Relaxed structures from a DFT study of Al on Hf's site in a stack of monoclinic HfO2(001) between Ti3AlC(001) electrodes

They can include metastable forms and reference structures, such as a clean host or a free molecule. Learned potentials proposed many of the starting structures, and made any amorphous part.

A periodic cell (Al25C16Hf59O120Ti56, net moment 0.5 μB), relaxed in r2SCAN:
276
Lattice="11.465 0 0 0.1213 11.555 0 -0.1703 -0.0264 27.0617" pbc="T T T"
Al 5.257 0.027 0.024
Ti 5.613 3.103 0.01
Ti 2.576 6.064 0.039
Al 8.365 8.834 0.024
Al 10.991 0.028 0.053
Al 8.277 3.083 0.237
Al 5.429 5.782 0.21
Al 2.528 8.806 0.172
Ti 1.069 1.578 1.825
Ti 3.901 1.561 1.874
Ti 1.092 4.423 1.893
Ti 9.715 7.304 1.944
Ti 6.859 10.217 1.861
C 2.45 0.113 1.977
Ti 6.753 1.524 2.042
Ti 3.908 4.392 2.028
Ti 6.897 7.362 1.988
C 5.419 8.758 2
C 11.156 8.764 2.012
Ti 4.019 10.226 2.024
Ti 9.702 10.186 1.979
C 8.194 0.098 2.06
Ti 9.67 1.519 2.051
C 5.364 2.989 2.102
C 11.098 2.986 2.052
Ti 9.716 4.462 2.145
C 2.527 5.874 2.105
C 8.27 5.877 2.076
Ti 1.072 7.285 2.059
Ti 3.998 7.293 2.126
Ti 1.105 10.239 2.058
Ti 6.812 4.448 2.235
Al 5.323 0.095 4.133
Al 11.054 0.108 4.116
Ti 2.486 0.209 4.088
Al 2.491 2.976 4.143
Ti 11.208 2.991 4.147
Ti 11.08 8.726 4.112
Al 2.554 8.77 4.125
Ti 5.516 8.832 4.11
Al 8.29 8.768 4.138
Ti 8.138 0.019 4.151
Ti 5.269 2.907 4.189
Al 8.244 2.951 4.183
Ti 2.467 5.766 4.179
Al 5.392 5.881 4.177
Al 11.134 5.869 4.171
Ti 8.311 5.96 4.21
Ti 1.096 10.245 6.135
C 2.458 0.099 6.178
Ti 9.674 1.486 6.232
C 11.09 2.972 6.227
Ti 6.813 4.428 6.213
Ti 3.99 7.31 6.168
C 5.426 8.762 6.193
C 11.145 8.758 6.197
Ti 4.043 10.25 6.217
C 8.188 0.079 6.258
Ti 6.73 1.479 6.299
C 5.375 2.975 6.286
Ti 3.914 4.402 6.29
Ti 9.707 4.444 6.253
C 2.525 5.879 6.288
Ti 1.081 7.296 6.264
Ti 6.887 7.348 6.302
Ti 9.704 10.175 6.268
Ti 3.905 1.539 6.391
Ti 1.075 1.566 6.357
Ti 1.087 4.416 6.423
C 8.256 5.871 6.374
Ti 9.709 7.31 6.36
Ti 6.862 10.2 6.406
Al 2.562 8.865 8.047
Al 8.25 2.921 8.086
Al 5.384 5.855 8.145
Al 11.002 0.007 8.205
Al 11.079 5.854 8.24
Ti 2.392 -0.004 8.291
Al 5.285 0.065 8.337
Al 2.564 3.061 8.303
Ti 5.366 8.602 8.285
Ti 11.265 8.82 8.31
Ti 8.193 0.169 8.395
Ti 11.07 2.842 8.365
Ti 5.337 3.173 8.364
Ti 2.64 6.141 8.43
Al 8.384 8.828 8.359
Ti 8.271 5.525 8.54
O 3.515 3.185 9.928
O 10.289 5.884 9.937
O 2.329 0.619 10.073
O 5.775 8.332 10.149
O 10.905 11.241 10.072
O 11.404 8.49 10.211
O 8.223 0.907 10.278
O 0.143 2.383 10.294
O 5.239 11.508 10.254
O 7.549 4.86 10.481
O 2.595 6.729 10.461
Hf 10.962 4.182 10.94
Hf 6.427 6.487 10.901
Hf 1.89 8.527 10.9
Hf 3.969 1.528 11.023
Hf 7.773 2.864 11.106
Hf 3.215 4.941 11.229
Hf 0.646 0.661 11.352
Hf 10.184 7.396 11.362
Hf 5.541 9.865 11.406
Hf 9.262 11.08 11.365
O 5.809 2.456 11.483
O 8.161 7.283 11.639
O 1.243 4.71 11.709
O 3.549 9.445 11.673
O 9.572 3.29 12.068
O 5.1 5.422 12.083
O 7.403 10.157 12.293
O 0.584 7.677 12.445
O 1.23 10.242 12.434
O 2.692 0.816 12.473
O 3.535 3.193 12.546
O 10.437 5.663 12.587
O 5.88 7.9 12.651
O 9.752 9 12.711
O 8.422 0.925 12.86
O 7.355 3.874 13.02
O 0.382 1.693 13.099
O 2.878 6.085 13.126
O 5.107 10.933 13.134
Hf 5.411 3.531 13.439
Hf 7.739 8.233 13.482
Hf 3.115 10.493 13.502
Al 10.129 1.23 13.574
Hf 0.878 5.866 13.563
Hf 9.097 4.497 13.841
Hf 4.557 6.867 13.915
Hf 11.468 9.286 13.899
Hf 6.884 -0.009 13.953
Hf 2.209 2.237 13.984
O 8.248 6.405 14.244
O 5.84 1.751 14.256
O 1.289 4.026 14.324
O 3.592 8.646 14.283
O 10.559 11.133 14.36
O 9.923 2.713 14.747
O 5.455 5.153 14.818
O 7.804 9.781 14.89
O 3.096 0.521 14.975
O 0.902 7.483 14.954
O 1.656 10.046 15.143
O 3.891 3.107 15.161
O 10.8 5.391 15.171
O 6.269 7.731 15.193
O 8.272 0.703 15.403
O 10.315 8.819 15.591
O 8.086 4.245 15.674
O 1.15 1.915 15.782
O 3.565 6.573 15.792
O 5.855 11.183 15.765
Hf 4.788 1.408 16.117
Hf 0.23 3.732 16.127
Hf 7.17 6.05 16.094
Hf 2.582 8.346 16.136
Hf 9.48 10.69 16.133
Hf 8.525 2.413 16.493
Hf 3.98 4.724 16.535
Hf 10.881 7.06 16.526
Hf 6.321 9.374 16.545
Hf 1.638 0.107 16.583
O 6.505 2.176 16.903
O 1.96 4.469 16.899
O 4.312 9.091 16.913
O 8.881 6.715 16.952
O 11.233 11.295 16.98
O 10.411 2.714 17.448
O 5.876 5.034 17.487
O 1.312 7.324 17.532
O 8.211 9.65 17.53
O 3.544 0.392 17.553
O 8.859 0.563 17.844
O 4.243 2.86 17.771
O 11.17 5.19 17.796
O 6.623 7.488 17.804
O 2.057 9.784 17.822
O 8.157 3.509 18.33
O 10.512 8.147 18.322
O 1.275 1.121 18.402
O 3.62 5.697 18.425
O 5.951 10.358 18.414
Hf 6.161 3.158 18.717
Hf 10.729 0.824 18.758
Hf 1.606 5.452 18.755
Hf 8.504 7.79 18.766
Hf 3.957 10.076 18.776
Hf 9.873 4.179 19.134
Hf 3.017 1.82 19.175
Hf 5.355 6.471 19.173
Hf 0.775 8.757 19.189
Hf 7.697 11.087 19.176
O 6.645 1.35 19.542
O 2.008 3.587 19.506
O 4.36 8.237 19.545
O 11.378 10.591 19.638
O 9.064 6.038 19.669
O 10.766 2.509 20.035
O 1.673 7.085 20.132
O 3.902 0.14 20.154
O 6.279 4.785 20.154
O 8.587 9.408 20.162
O 4.694 2.742 20.349
O 9.27 0.399 20.399
O 0.143 5.03 20.445
O 7.025 7.357 20.414
O 2.468 9.642 20.537
O 8.785 3.847 20.941
O 11.136 8.403 20.998
O 6.645 10.804 21.013
O 1.958 1.48 21.074
O 4.363 6.173 21.053
Hf 5.537 1.012 21.331
Hf 1.003 3.306 21.33
Hf 7.924 5.657 21.424
Hf 3.407 7.942 21.427
Hf 10.298 10.283 21.407
Hf 9.237 2.048 21.716
Hf 4.858 4.328 21.785
Hf 0.233 6.638 21.81
Hf 7.107 8.997 21.823
Hf 2.472 11.228 21.911
O 2.805 3.946 22.114
O 7.284 1.628 22.239
O 5.095 8.735 22.214
O 0.518 10.892 22.389
O 11.127 2.287 22.515
O 9.73 5.956 22.51
O 2.103 6.859 22.67
O 4.242 0.032 22.786
O 6.681 4.642 22.829
O 9.066 9.221 22.773
O 5.034 2.455 22.896
O 9.563 0.226 22.959
O 7.425 7.196 22.97
O 0.544 4.724 23.131
O 2.846 9.336 23.297
O 8.853 3.146 23.58
O 11.32 7.763 23.608
O 4.432 5.316 23.667
O 6.784 10.078 23.682
O 1.939 0.718 23.868
Hf 2.487 4.871 23.92
Hf -0.068 0.841 23.964
Hf 9.305 7.381 24.044
Hf 6.972 2.533 24.085
Hf 4.802 9.787 24.107
Hf 3.773 1.582 24.319
Hf 10.316 4.284 24.275
Hf 6.134 6.181 24.419
Hf 8.649 10.669 24.385
Hf 1.613 8.134 24.483
O 5.328 7.982 24.88
O 7.626 0.812 24.98
O 2.655 3.205 25.029
O 8.161 5.985 25.026
O 11.132 2.591 25.064
O 2.238 6.387 25.178
O 5.353 2.359 25.316
O 10.586 11.222 25.317
O 9.048 8.849 25.429
O 4.287 11.449 25.421
Ti 5.161 8.487 26.915
Ti 2.524 11.432 26.939
Ti 7.895 0.359 27.008
Al 2.4 3.025 26.953
Ti 10.862 3.015 26.966
Ti 7.979 5.673 26.982
Al 10.877 5.806 26.958
Ti 11.012 8.71 26.974

A periodic cell (Al25C16Hf59O120Ti56), relaxed in HSE06:
276
Lattice="11.465 0 0 0.1213 11.555 0 -0.1703 -0.0264 27.0617" pbc="T T T"
Al 5.25 0.045 0.042
Ti 5.6 3.125 0.025
Ti 11.233 8.732 0.006
Al 8.382 8.859 0.045
Al 10.988 0.023 0.067
Ti 2.574 6.076 0.069
Al 5.433 5.8 0.236
Al 2.516 8.814 0.207
Al 8.273 3.119 0.258
Ti 1.053 1.592 1.836
Ti 3.898 1.587 1.865
Ti 1.099 4.433 1.896
Ti 6.857 10.239 1.855
C 2.446 0.142 1.993
Ti 6.755 1.552 2.032
Ti 3.905 4.416 2.032
Ti 9.708 7.328 1.967
Ti 6.879 7.381 1.986
C 5.413 8.791 2.025
Ti 9.707 10.219 2.002
Ti 4.023 10.257 2.031
C 8.188 0.113 2.052
Ti 9.657 1.546 2.078
C 5.361 3.015 2.108
C 11.092 3.008 2.074
Ti 9.722 4.495 2.144
C 2.525 5.893 2.121
C 8.265 5.903 2.093
Ti 1.064 7.294 2.079
Ti 3.996 7.311 2.135
C 11.15 8.787 2.059
Ti 1.126 10.245 2.099
Ti 6.809 4.474 2.242
Ti 8.11 0.046 4.12
Al 5.327 0.126 4.123
Al 11.063 0.144 4.099
Ti 2.523 0.24 4.078
Al 2.497 3.004 4.136
Ti 11.059 8.719 4.129
Al 2.561 8.776 4.117
Al 8.278 8.79 4.129
Ti 5.524 8.878 4.109
Ti 5.264 2.921 4.182
Al 8.237 2.99 4.166
Ti 11.225 3.051 4.157
Ti 2.442 5.771 4.178
Al 5.385 5.911 4.178
Al 11.131 5.899 4.176
Ti 8.33 6.005 4.213
Ti 1.125 10.239 6.038
Ti 9.665 1.539 6.135
C 2.459 0.131 6.162
C 8.199 0.119 6.207
C 11.085 3.02 6.238
Ti 6.825 4.448 6.185
Ti 3.969 7.359 6.155
C 5.421 8.797 6.171
C 11.147 8.783 6.217
Ti 9.696 10.197 6.178
Ti 4.054 10.291 6.203
Ti 6.724 1.494 6.289
Ti 1.077 1.609 6.289
C 5.38 2.998 6.272
Ti 3.908 4.419 6.281
Ti 9.721 4.506 6.25
C 2.528 5.899 6.259
Ti 1.062 7.301 6.285
Ti 6.885 7.396 6.286
Ti 3.914 1.56 6.389
C 8.246 5.916 6.357
Ti 9.687 7.365 6.421
Ti 6.865 10.235 6.375
Ti 1.088 4.444 6.471
Al 8.267 2.936 8.022
Al 2.549 8.899 8.007
Al 11.037 0.029 8.065
Al 5.388 5.897 8.084
Ti 5.359 8.635 8.242
Ti 2.267 0.007 8.264
Al 5.295 0.079 8.336
Ti 8.285 0.195 8.316
Ti 11.103 2.726 8.342
Al 2.572 3.043 8.278
Ti 5.282 3.255 8.342
Al 11.076 5.895 8.25
Ti 11.309 8.959 8.334
Ti 2.644 6.203 8.367
Al 8.395 8.968 8.39
Ti 8.251 5.514 8.497
O 3.604 3.234 9.898
O 2.471 0.746 9.992
O 10.335 5.874 9.954
O 5.71 8.297 10.109
O 8.07 0.979 10.207
O 11.304 8.564 10.243
O 0.249 2.391 10.291
O 5.264 11.489 10.273
O 7.534 4.861 10.444
O 2.548 6.698 10.397
Hf 10.977 4.149 10.92
Hf 6.412 6.486 10.867
Hf 1.827 8.524 10.886
Hf 4.054 1.559 11.013
Hf 7.774 2.923 11.071
Hf 0.847 0.676 11.248
Hf 3.227 4.957 11.229
Hf 8.868 11.023 11.218
Hf 10.172 7.358 11.379
Hf 5.462 9.807 11.389
O 5.837 2.481 11.507
O 8.142 7.259 11.609
O 1.26 4.681 11.704
O 3.519 9.383 11.668
O 10.475 0.086 11.786
O 9.588 3.219 12.029
O 5.105 5.404 12.078
O 7.361 10.087 12.268
O 2.721 0.787 12.417
O 0.579 7.624 12.409
O 3.553 3.175 12.54
O 1.284 10.163 12.474
O 10.444 5.593 12.585
O 5.873 7.862 12.634
O 8.361 0.86 12.841
O 9.715 8.782 12.882
O 7.377 3.863 13.004
O 0.434 1.656 13.055
O 2.886 6.073 13.096
O 5.103 10.881 13.127
Hf 5.429 3.512 13.441
Al 10.152 1.129 13.461
Hf 7.743 8.155 13.506
Hf 3.112 10.453 13.517
Hf 0.884 5.834 13.55
Hf 9.121 4.426 13.845
Hf 4.562 6.842 13.918
Hf 11.457 9.255 13.906
Hf 2.206 2.215 13.967
Hf 6.983 11.514 13.982
O 5.837 1.724 14.263
O 1.31 4.008 14.334
O 8.245 6.341 14.252
O 3.606 8.621 14.299
O 10.556 11.092 14.362
O 9.911 2.637 14.704
O 5.457 5.128 14.82
O 0.893 7.455 14.939
O 7.78 9.736 14.887
O 3.086 0.503 14.954
O 3.902 3.082 15.168
O 10.812 5.349 15.176
O 6.274 7.681 15.2
O 1.671 10.013 15.169
O 8.248 0.651 15.418
O 10.354 8.813 15.649
O 8.099 4.197 15.671
O 1.161 1.894 15.77
O 3.55 6.535 15.774
O 5.833 11.15 15.77
Hf 4.787 1.388 16.124
Hf 0.249 3.702 16.134
Hf 7.182 6.002 16.099
Hf 2.583 8.316 16.142
Hf 9.49 10.663 16.139
Hf 8.531 2.366 16.488
Hf 3.981 4.699 16.542
Hf 10.883 7.03 16.535
Hf 1.636 0.087 16.585
Hf 6.319 9.341 16.555
O 6.507 2.148 16.914
O 1.967 4.436 16.92
O 4.313 9.048 16.935
O 8.884 6.687 16.962
O 11.235 11.29 16.987
O 10.411 2.692 17.441
O 5.876 5.01 17.492
O 1.308 7.304 17.533
O 8.208 9.629 17.537
O 3.536 0.375 17.552
O 4.253 2.838 17.782
O 11.183 5.162 17.808
O 6.633 7.461 17.812
O 2.065 9.762 17.837
O 8.869 0.539 17.852
O 8.165 3.483 18.329
O 10.516 8.109 18.339
O 1.278 1.113 18.4
O 3.625 5.693 18.419
O 5.953 10.344 18.41
Hf 6.172 3.14 18.725
Hf 10.735 0.813 18.765
Hf 1.614 5.437 18.764
Hf 8.51 7.772 18.776
Hf 3.961 10.06 18.784
Hf 9.871 4.163 19.144
Hf 3.017 1.809 19.186
Hf 5.358 6.459 19.187
Hf 0.772 8.744 19.2
Hf 7.695 11.072 19.186
O 2.023 3.581 19.53
O 6.654 1.337 19.561
O 4.374 8.229 19.57
O 11.375 10.575 19.645
O 9.066 6.019 19.685
O 10.766 2.496 20.046
O 1.67 7.075 20.14
O 3.898 0.132 20.162
O 6.278 4.774 20.165
O 8.583 9.397 20.174
O 9.275 0.386 20.411
O 4.707 2.726 20.365
O 7.035 7.342 20.428
O 0.153 5.015 20.461
O 2.478 9.627 20.552
O 8.79 3.836 20.952
O 11.138 8.393 21.005
O 6.638 10.79 21.012
O 1.954 1.472 21.073
O 4.359 6.157 21.054
Hf 5.546 1.004 21.349
Hf 1.014 3.299 21.347
Hf 7.932 5.646 21.442
Hf 3.41 7.929 21.438
Hf 10.299 10.27 21.416
Hf 9.232 2.034 21.733
Hf 4.864 4.32 21.806
Hf 0.233 6.624 21.823
Hf 7.101 8.994 21.846
Hf 2.479 11.226 21.92
O 2.813 3.934 22.146
O 5.091 8.719 22.247
O 7.285 1.623 22.268
O 0.52 10.892 22.39
O 11.118 2.308 22.543
O 9.738 5.954 22.55
O 2.1 6.849 22.681
O 4.242 0.03 22.796
O 6.685 4.649 22.841
O 9.062 9.227 22.792
O 5.045 2.45 22.922
O 9.569 0.222 22.974
O 7.439 7.195 22.978
O 0.557 4.727 23.154
O 2.845 9.326 23.321
O 8.856 3.134 23.598
O 11.325 7.773 23.6
O 4.445 5.334 23.672
O 6.78 10.088 23.686
O 1.947 0.731 23.844
Hf 2.501 4.889 23.94
Hf -0.06 0.819 23.965
Hf 6.973 2.537 24.123
Hf 9.312 7.415 24.053
Hf 4.795 9.782 24.127
Hf 3.771 1.588 24.341
Hf 10.344 4.213 24.299
Hf 6.149 6.197 24.445
Hf 8.644 10.68 24.423
Hf 1.596 8.13 24.503
O 5.366 8.01 24.931
O 7.627 0.813 25.015
O 2.66 3.216 25.039
O 11.149 2.559 25.096
O 8.169 6.034 25.06
O 2.284 6.412 25.207
O 5.351 2.366 25.343
O 10.62 11.2 25.32
O 8.984 8.854 25.424
O 4.283 11.452 25.428
Al 2.394 3.041 26.97
Ti 10.853 3.023 26.994
Ti 7.974 5.703 27.009
Al 10.883 5.831 26.971
Ti 5.163 8.475 26.973
Ti 2.525 11.431 26.976
Ti 7.892 0.413 27.05

A periodic cell (Al25C16Hf59O120Ti56), relaxed in HSE06:
276
Lattice="11.465 0 0 0.1213 11.555 0 -0.1703 -0.0264 27.0617" pbc="T T T"
Al 5.246 0.042 0.038
Ti 5.598 3.127 0.02
Ti 11.227 8.733 -0.001
Al 8.377 8.861 0.042
Al 10.982 0.022 0.065
Ti 2.571 6.076 0.065
Al 5.43 5.8 0.232
Al 2.512 8.816 0.202
Al 8.269 3.118 0.253
Ti 1.05 1.594 1.829
Ti 3.894 1.587 1.859
Ti 1.095 4.434 1.891
Ti 6.852 10.24 1.852
C 2.443 0.142 1.987
C 8.185 0.114 2.046
Ti 6.752 1.553 2.026
Ti 3.9 4.417 2.028
Ti 9.704 7.328 1.963
Ti 6.875 7.382 1.98
C 5.408 8.791 2.018
Ti 9.702 10.218 2.001
Ti 4.018 10.257 2.026
Ti 9.655 1.546 2.072
C 5.357 3.016 2.102
C 11.088 3.009 2.068
Ti 9.717 4.495 2.139
C 2.521 5.893 2.116
C 8.262 5.904 2.088
Ti 1.063 7.296 2.072
Ti 3.993 7.311 2.129
C 11.147 8.786 2.053
Ti 1.121 10.246 2.094
Ti 6.804 4.476 2.237
Ti 8.105 0.046 4.114
Al 5.323 0.127 4.115
Al 11.058 0.147 4.092
Ti 2.519 0.242 4.071
Al 2.492 3.006 4.128
Ti 11.056 8.717 4.124
Al 2.559 8.773 4.109
Al 8.273 8.791 4.122
Ti 5.521 8.876 4.104
Ti 5.256 2.923 4.174
Al 8.232 2.993 4.158
Ti 11.223 3.056 4.151
Ti 2.436 5.772 4.173
Al 5.38 5.914 4.172
Al 11.126 5.901 4.17
Ti 8.324 6.009 4.206
Ti 1.128 10.234 6.019
Ti 9.656 1.546 6.126
Ti 3.966 7.359 6.149
C 2.455 0.132 6.153
C 8.195 0.122 6.197
C 11.08 3.023 6.232
Ti 6.817 4.453 6.171
Ti 9.716 4.509 6.244
C 5.417 8.799 6.165
C 11.143 8.787 6.211
Ti 9.688 10.196 6.166
Ti 4.049 10.291 6.194
Ti 6.716 1.494 6.276
Ti 1.078 1.615 6.273
C 5.374 3 6.261
Ti 3.9 4.418 6.274
C 2.524 5.9 6.256
C 8.242 5.92 6.348
Ti 1.058 7.302 6.283
Ti 6.882 7.401 6.284
Ti 3.908 1.559 6.379
Ti 9.684 7.367 6.422
Ti 6.86 10.239 6.364
Ti 1.082 4.448 6.466
Al 11.04 0.029 8.02
Al 8.249 2.944 8.009
Al 2.551 8.902 8.005
Al 5.382 5.894 8.084
Al 11.067 5.896 8.25
Ti 5.353 8.639 8.235
Ti 2.257 0.014 8.258
Al 5.29 0.081 8.325
Ti 8.27 0.215 8.3
Ti 11.088 2.718 8.332
Al 2.57 3.049 8.273
Ti 5.277 3.24 8.329
Ti 11.315 8.95 8.327
Ti 2.641 6.202 8.368
Al 8.392 8.989 8.388
Ti 8.237 5.511 8.487
O 3.611 3.218 9.895
O 2.467 0.737 9.997
O 10.334 5.875 9.957
O 5.721 8.32 10.1
O 8.132 1.056 10.191
O 11.334 8.525 10.222
O 0.185 2.367 10.3
O 5.276 11.507 10.267
O 7.536 4.912 10.439
O 2.566 6.701 10.408
Hf 10.975 4.157 10.914
Hf 6.4 6.516 10.87
Hf 1.845 8.524 10.899
Hf 4.037 1.554 11.027
Hf 7.763 2.982 11.044
Hf 0.801 0.651 11.21
Hf 3.229 4.949 11.217
Hf 8.87 11.055 11.195
Hf 10.181 7.365 11.379
Hf 5.49 9.828 11.383
O 5.84 2.48 11.507
O 10.718 11.217 11.511
O 8.142 7.29 11.597
O 1.263 4.668 11.698
O 3.558 9.393 11.66
O 9.556 3.282 12.019
O 5.103 5.405 12.076
O 7.388 10.098 12.29
O 2.678 0.782 12.422
O 0.595 7.605 12.4
O 3.545 3.156 12.538
O 1.348 10.09 12.52
O 10.45 5.604 12.589
O 5.877 7.865 12.632
O 8.502 0.828 12.843
O 0.33 1.567 13.034
O 7.366 3.877 13.007
O 9.734 8.694 12.96
O 2.889 6.056 13.104
O 5.129 10.916 13.117
Hf 5.423 3.506 13.437
Hf 0.886 5.83 13.548
Hf 7.753 8.155 13.509
Hf 3.138 10.443 13.523
Al 10.124 1.161 13.69
Hf 9.11 4.456 13.837
Hf 4.567 6.833 13.913
Hf 0.015 9.235 13.907
Hf 2.17 2.188 13.953
Hf 7.019 11.516 13.984
O 8.234 6.332 14.25
O 5.88 1.731 14.268
O 1.275 3.975 14.309
O 3.625 8.615 14.302
O 10.582 11.068 14.372
O 9.94 2.683 14.755
O 5.455 5.119 14.822
O 0.905 7.451 14.937
O 7.801 9.744 14.898
O 3.092 0.505 14.953
O 3.89 3.066 15.152
O 10.819 5.357 15.18
O 6.283 7.683 15.2
O 1.692 10.006 15.189
O 8.33 0.679 15.384
O 8.098 4.199 15.678
O 10.387 8.818 15.686
O 1.133 1.871 15.75
O 3.559 6.531 15.775
O 5.868 11.156 15.757
Hf 4.79 1.386 16.114
Hf 0.239 3.698 16.131
Hf 7.18 6.001 16.107
Hf 2.593 8.311 16.147
Hf 9.504 10.642 16.161
Hf 8.526 2.382 16.518
Hf 3.982 4.691 16.535
Hf 10.891 7.027 16.542
Hf 1.644 0.075 16.588
Hf 6.327 9.338 16.557
O 6.513 2.132 16.921
O 1.966 4.43 16.904
O 4.322 9.055 16.931
O 8.886 6.688 16.961
O 11.241 11.287 16.996
O 3.545 0.372 17.547
O 10.412 2.691 17.457
O 5.878 5.003 17.492
O 1.315 7.301 17.535
O 8.214 9.622 17.543
O 4.256 2.833 17.773
O 11.186 5.156 17.81
O 6.634 7.458 17.813
O 2.073 9.758 17.846
O 8.868 0.53 17.853
O 8.164 3.482 18.341
O 1.282 1.111 18.398
O 3.627 5.684 18.413
O 10.52 8.096 18.354
O 5.959 10.344 18.407
Hf 6.167 3.136 18.73
Hf 10.739 0.808 18.771
Hf 1.618 5.432 18.761
Hf 8.513 7.766 18.782
Hf 3.967 10.057 18.787
Hf 3.02 1.805 19.185
Hf 9.879 4.16 19.155
Hf 5.358 6.453 19.187
Hf 0.777 8.739 19.206
Hf 7.697 11.069 19.194
O 2.025 3.576 19.526
O 6.657 1.334 19.564
O 4.376 8.224 19.568
O 11.379 10.571 19.648
O 9.069 6.013 19.688
O 10.77 2.49 20.05
O 1.673 7.066 20.14
O 3.901 0.129 20.159
O 6.278 4.768 20.166
O 8.584 9.392 20.178
O 9.278 0.381 20.413
O 4.706 2.722 20.361
O 7.036 7.336 20.428
O 0.154 5.008 20.46
O 2.482 9.622 20.556
O 8.795 3.832 20.957
O 11.145 8.391 21.011
O 6.638 10.785 21.013
O 1.958 1.467 21.069
O 4.359 6.153 21.05
Hf 1.016 3.292 21.348
Hf 5.547 1 21.351
Hf 7.934 5.642 21.446
Hf 3.414 7.925 21.441
Hf 10.302 10.266 21.422
Hf 9.234 2.03 21.738
Hf 4.864 4.317 21.806
Hf 0.236 6.618 21.825
Hf 7.104 8.989 21.851
Hf 2.48 11.222 21.922
O 2.814 3.93 22.144
O 5.094 8.713 22.247
O 7.286 1.62 22.268
O 0.522 10.889 22.393
O 11.123 2.3 22.541
O 9.74 5.951 22.55
O 2.103 6.846 22.681
O 4.244 0.027 22.795
O 6.685 4.646 22.84
O 9.066 9.223 22.795
O 5.045 2.448 22.918
O 9.571 0.22 22.978
O 7.442 7.191 22.979
O 0.557 4.724 23.154
O 2.848 9.323 23.321
O 8.858 3.132 23.598
O 11.328 7.768 23.6
O 4.445 5.33 23.67
O 6.783 10.083 23.687
O 1.948 0.729 23.841
Hf 2.5 4.886 23.939
Hf -0.058 0.819 23.969
Hf 6.974 2.536 24.125
Hf 9.316 7.41 24.057
Hf 4.797 9.78 24.131
Hf 3.771 1.587 24.338
Hf 10.339 4.221 24.302
Hf 6.15 6.192 24.444
Hf 8.646 10.677 24.428
Hf 1.598 8.129 24.503
O 5.365 8.003 24.926
O 7.625 0.811 25.011
O 2.658 3.212 25.035
O 11.145 2.561 25.092
O 8.172 6.023 25.055
O 2.285 6.41 25.204
O 5.349 2.365 25.339
O 10.628 11.189 25.318
O 8.988 8.848 25.426
O 4.277 11.452 25.427
Ti 7.884 0.413 27.046
Al 2.391 3.041 26.967
Ti 10.851 3.025 26.989
Ti 7.971 5.701 27.005
Al 10.881 5.832 26.966
Ti 5.164 8.475 26.966
Ti 2.524 11.433 26.971
